Monoclinic Hf3Zr3B3N2 from first principles

This crystal was modelled from Zr6C3N2 (C2/m; itself a constructed crystal) by replacing C by B, then replacing 50% of the Zr by Hf in an ordered pattern.

r2SCAN: meta-GGA DFT (VASP), gave the structure
HSE06: hybrid DFT (VASP), at the r2SCAN geometry
PBEsol: plane-wave DFT (VASP), relaxed for itself
PET-OMat-S: machine-learned potential, relaxed for itself

Computing times, on virtual CPUs of a shared Intel Xeon server
Method | k-points | One run
r2SCAN (VASP) | 6×6×6 | not given
r2SCAN (GPAW) | 6×6×6 | 9 min on 8 CPUs
PBEsol (VASP) | 6×6×6 | not given
MS-B86bl (VASP) | 6×6×6 | not given
revTPSS (VASP) | 6×6×6 | not given
HSE06 (VASP) | 6×6×6 | not given
PET-OMat-S | n/a | under 1 s on 1 CPU
One run is the wall time to compute the 11-atom cell from scratch, at fixed geometry with those k-points, plus any analysis of its bands, orbitals and charges, which differs between methods. HSE06 (VASP) takes its exact exchange from every second k-point along each axis.

HSE06 tends to make a metal's bands too wide and its moments too large, so a GGA is often nearer to measurement. The density of states is a broadened average over interpolated bands, and can be 20% or more from the value at the Fermi level itself.

The crystal is monoclinic (Cm). Its primitive cell in extended XYZ format, in Å:
11
Lattice="2.9098 -5.0307 0.0035 2.9098 5.0307 0.0035 -1.9404 0 5.4237" pbc="T T T"
B 0.016 0 0.008
B 2.895 -1.657 0.009
B 2.895 1.657 0.009
N 1.961 -3.345 2.703
N 1.961 3.345 2.703
Hf -0.097 0 4.066
Hf 0.913 1.763 1.378
Hf 0.913 -1.763 1.378
Zr 3.97 0 1.359
Zr 2.956 -1.748 4.059
Zr 2.956 1.748 4.059

Property | Method and value
Formation energy (eV/atom) | r2SCAN gives −1.106, PBEsol gives −1.050, PET-OMat-S gives −1.002
Volume per atom (Å³) | r2SCAN gives 14.44, PBEsol gives 14.10, PET-OMat-S gives 14.53
Bulk modulus (GPa) | PET-OMat-S gives 165
Density of states within 0.4 eV of E_F (states/eV per atom) | r2SCAN gives 0.35, HSE06 gives 0.25, PBEsol gives 0.42

It has no band gap in r2SCAN, and the states at the Fermi level are mainly Zr d and Hf d. It has none in HSE06 either.

At 0 K, PET-OMat-S finds no imaginary vibration at the zone centre. Its r2SCAN energy of mixing from Zr6B3N2 and Hf6B3N2 in the C2/m structure is +3 meV/atom.